Relaxed surfaces of MnB (Cmcm)

Miller indices refer to the conventional cell with roughly a = 2.9 Å, b = 7.5 Å, c = 2.9 Å. A slab's termination, or an adsorbate's site, needn't be the most stable one. Unless it was free, the lattice is the bulk crystal's, which may come from another functional.

A (111) slab with O added as an adsorbate (B30Mn30O, net moment 58.4 μB), relaxed in RPBE with the first 30 atoms held:
61
Lattice="-5.195 4.0757 0 -7.1228 -4.0757 0 0 0 23.1526" pbc="T T F"
Mn -6.12 -2.206 6.041
B -11.274 -0.27 5.966
B -7.168 -0.27 5.966
B -3.062 -0.27 5.966
Mn -7.209 1.87 6.041
Mn -3.103 1.87 6.041
B -8.157 -1.639 6.481
B -4.051 -1.639 6.481
Mn -9.245 0.242 6.549
Mn -5.139 0.242 6.549
Mn -1.033 0.242 6.549
B -5.14 2.436 6.481
B -7.198 -2.45 7.911
B -8.287 1.626 7.911
B -4.181 1.626 7.911
Mn -11.303 -0.28 8.099
Mn -7.197 -0.28 8.099
Mn -3.091 -0.28 8.099
Mn -9.222 -1.894 8.496
Mn -5.116 -1.894 8.496
Mn -6.205 2.182 8.496
B -9.246 0.279 8.669
B -5.14 0.279 8.669
B -1.034 0.279 8.669
B -8.273 -0.546 9.965
B -4.167 -0.546 9.965
B -5.256 3.529 9.965
Mn -7.191 -2.444 10.104
Mn -8.28 1.632 10.104
Mn -4.174 1.632 10.104
Mn -10.322 0.004 10.545
Mn -6.215 0.001 10.547
Mn -2.107 0.003 10.551
B -9.236 -1.897 10.689
B -5.139 -1.896 10.692
B -6.224 2.179 10.684
B -8.263 -2.722 12
B -9.356 1.352 11.981
B -5.245 1.355 11.975
Mn -4.18 -0.55 12.149
Mn -8.289 -0.546 12.15
Mn -5.276 3.522 12.149
Mn -6.208 -2.174 12.578
Mn -7.296 1.904 12.555
Mn -3.183 1.901 12.552
B -10.323 0.007 12.726
B -6.21 -0.003 12.728
B -2.103 0.005 12.742
B -9.402 -0.796 14.112
B -5.216 -0.772 14.086
Mn -9.354 1.384 14.117
Mn -5.26 1.385 14.094
B -6.36 3.255 14.145
Mn -8.312 -2.678 14.179
Mn -11.404 -0.285 14.585
Mn -7.299 -0.234 14.623
Mn -3.191 -0.244 14.616
B -7.345 1.896 14.696
B -3.27 1.901 14.679
B -6.062 -2.161 14.871
O -7.157 -1.931 15.696
